Relaxed surfaces of HfTi2Nb3 (C2/m)

Miller indices refer to the conventional cell with roughly a = 13.9 Å, b = 4.6 Å, c = 8.1 Å, beta = 125.3°. A slab's termination, or an adsorbate's site, needn't be the most stable one. Unless it was free, the lattice is the bulk crystal's, which may come from another functional.

A (001) slab (4 Hf, 12 Nb and 8 Ti atoms), relaxed in PBEsol:
24
Lattice="4.6571 0 0 2.3286 6.9399 0 0 0 26.6248" pbc="T T F"
Hf 4.657 1.154 7.534
Ti 2.329 3.49 7.728
Ti 4.657 5.749 7.721
Nb 2.329 1.146 9.156
Nb 4.657 3.468 9.221
Nb 2.329 5.774 9.198
Nb 4.657 1.141 10.69
Nb 2.329 3.486 10.806
Nb 4.657 5.761 10.774
Ti 4.657 3.406 12.308
Ti 2.329 5.905 12.399
Hf 2.329 1.099 12.485
Hf 2.329 3.561 14.14
Ti 4.657 5.694 14.225
Ti 4.657 1.253 14.317
Nb 2.329 1.173 15.819
Nb 4.657 3.519 15.934
Nb 2.329 5.838 15.851
Nb 4.657 1.192 17.404
Nb 4.657 5.826 17.427
Nb 2.329 3.514 17.469
Ti 2.329 1.17 18.897
Ti 2.329 5.85 18.904
Hf 4.657 3.506 19.09

A (311) slab (10 Hf, 30 Nb and 20 Ti atoms), relaxed in PBEsol:
60
Lattice="9.3325 0 0 -0.0578 9.8467 0 0 0 24.5724" pbc="T T F"
Hf 2.286 1.022 7.498
Nb 9.229 2.546 7.597
Nb 9.225 5.826 7.597
Hf 4.724 5.832 7.718
Ti 2.094 7.291 7.675
Nb -0.021 9.061 7.704
Nb 7.199 0.884 7.782
Ti 2.218 4.144 7.762
Nb 7.146 4.165 7.756
Nb 7.155 7.478 7.768
Ti 4.821 2.526 7.917
Ti 4.86 9.095 7.902
Ti 0.188 0.918 9.735
Hf 2.456 9.067 9.833
Ti 2.614 2.508 9.899
Hf 0.162 4.215 9.919
Ti 2.608 5.832 9.883
Nb 7.087 5.813 9.923
Ti 0.091 7.397 9.878
Nb 4.892 0.886 10.031
Nb 7.159 2.489 10.008
Nb 4.847 4.163 10.015
Nb 4.852 7.446 10.021
Nb 7.146 9.122 9.98
Ti 7.021 4.169 12.163
Ti 0.2 9.136 12.2
Nb 2.531 0.859 12.317
Hf 0.071 2.441 12.288
Nb 4.741 2.507 12.27
Nb 2.482 4.147 12.308
Nb 4.715 5.772 12.264
Nb 2.456 7.412 12.302
Hf 7.125 7.478 12.284
Nb 4.666 9.06 12.255
Ti 6.997 0.783 12.372
Ti 0.176 5.75 12.409
Nb 2.305 9.033 14.542
Nb 0.051 0.797 14.592
Nb 2.345 2.473 14.552
Nb 0.11 4.106 14.65
Nb 2.35 5.757 14.557
Nb 0.038 7.43 14.565
Hf 4.741 0.852 14.739
Ti 7.106 2.523 14.694
Ti 4.589 4.087 14.689
Hf 7.035 5.705 14.653
Ti 4.583 7.411 14.674
Ti 7.009 9.001 14.838
Ti 2.337 0.824 16.67
Ti 2.376 7.394 16.655
Nb 0.042 2.441 16.804
Nb 0.051 5.754 16.817
Ti 4.979 5.775 16.811
Nb -0.002 9.036 16.791
Nb 7.218 0.859 16.868
Ti 5.103 2.628 16.897
Hf 2.473 4.087 16.855
Nb 7.304 4.093 16.976
Nb 7.3 7.373 16.976
Hf 4.911 8.897 17.074

A (010) slab (10 Hf, 30 Nb and 20 Ti atoms), relaxed in PBEsol:
60
Lattice="8.0874 0 0 -0.1755 11.4039 0 0 0 24.3142" pbc="T T F"
Nb 5.293 0.51 7.59
Hf 8.031 1.516 7.55
Nb 5.442 3.252 7.593
Nb 7.916 4.381 7.615
Nb -0.005 7.023 7.615
Nb 2.47 8.152 7.593
Hf -0.119 9.888 7.55
Nb 2.619 10.894 7.59
Ti 2.791 2.324 7.725
Ti 2.499 5.295 7.666
Ti 5.413 6.109 7.666
Ti 5.121 9.08 7.725
Ti 1.41 0.425 9.691
Ti 1.201 3.319 9.726
Ti 6.711 8.085 9.726
Ti 6.502 10.979 9.691
Nb 6.667 2.392 9.848
Hf 3.959 4.222 9.809
Hf 3.953 7.182 9.809
Nb 1.245 9.011 9.848
Nb 4.068 1.36 9.871
Nb 6.677 5.24 9.864
Nb 1.235 6.164 9.864
Nb 3.844 10.044 9.871
Nb 5.393 0.442 12.157
Hf 0.051 1.49 12.157
Ti 2.844 2.375 12.157
Nb 5.452 3.254 12.157
Nb 7.966 4.34 12.157
Ti 2.498 5.308 12.157
Ti 5.414 6.096 12.157
Nb -0.054 7.064 12.157
Nb 2.46 8.15 12.157
Ti 5.068 9.029 12.157
Hf 7.861 9.914 12.157
Nb 2.519 10.962 12.157
Nb 4.068 1.36 14.443
Nb 3.844 10.044 14.443
Nb 6.667 2.392 14.467
Hf 3.959 4.222 14.505
Nb 6.677 5.24 14.451
Nb 1.235 6.164 14.451
Hf 3.953 7.182 14.505
Nb 1.245 9.011 14.467
Ti 1.41 0.425 14.623
Ti 1.201 3.319 14.588
Ti 6.711 8.085 14.588
Ti 6.502 10.979 14.623
Ti 2.791 2.324 16.589
Ti 2.499 5.295 16.648
Ti 5.413 6.109 16.648
Ti 5.121 9.08 16.589
Nb 5.293 0.51 16.724
Nb 5.442 3.252 16.722
Nb 7.916 4.381 16.7
Nb -0.005 7.023 16.7
Nb 2.47 8.152 16.722
Nb 2.619 10.894 16.724
Hf 8.031 1.516 16.764
Hf -0.119 9.888 16.764

A (30-1) slab (10 Hf, 30 Nb and 20 Ti atoms), relaxed in PBEsol:
60
Lattice="4.6571 0 0 0 19.9344 0 0 0 24.4709" pbc="T T F"
Hf 2.329 7.528 7.579
Hf 0 12.438 7.618
Nb 0 2.602 7.689
Nb 2.329 3.998 7.714
Nb 0 9.286 7.67
Nb 2.329 10.653 7.668
Nb 0 15.839 7.727
Nb 2.329 17.303 7.693
Ti 2.329 0.901 7.807
Ti 0 5.605 7.825
Ti 0 18.909 7.763
Ti 2.329 14.277 7.87
Ti 0 7.57 9.738
Hf 0 0.809 9.849
Ti 2.329 12.324 9.75
Ti 2.329 18.984 9.801
Hf 2.329 5.806 9.926
Nb 2.329 9.119 9.928
Nb 0 10.749 9.915
Ti 0 14.145 9.877
Nb 2.329 15.848 9.941
Nb 2.329 2.512 9.975
Nb 0 4.051 9.977
Nb 0 17.415 9.953
Ti 0 5.689 12.147
Hf 2.329 14.078 12.104
Nb 0 9.153 12.171
Nb 2.329 10.713 12.181
Ti 0 12.25 12.216
Nb 0 15.815 12.236
Nb 2.329 17.334 12.235
Ti 2.329 0.965 12.255
Nb 0 2.502 12.289
Nb 2.329 4.062 12.3
Ti 2.329 7.526 12.324
Hf 0 19.072 12.367
Nb 0 4.096 14.543
Hf 0 7.409 14.545
Nb 2.329 9.164 14.494
Nb 0 10.703 14.496
Nb 2.329 15.735 14.518
Nb 0 17.301 14.53
Nb 2.329 2.466 14.556
Hf 2.329 12.406 14.622
Ti 2.329 19.004 14.594
Ti 0 0.891 14.721
Ti 2.329 5.644 14.733
Ti 0 14.165 14.669
Ti 2.329 7.61 16.646
Ti 0 18.873 16.601
Ti 0 12.314 16.664
Ti 2.329 14.241 16.708
Nb 2.329 17.31 16.744
Nb 0 2.562 16.803
Nb 2.329 3.929 16.801
Nb 0 9.217 16.757
Nb 2.329 10.613 16.782
Nb 0 15.847 16.778
Hf 2.329 0.777 16.853
Hf 0 5.687 16.892
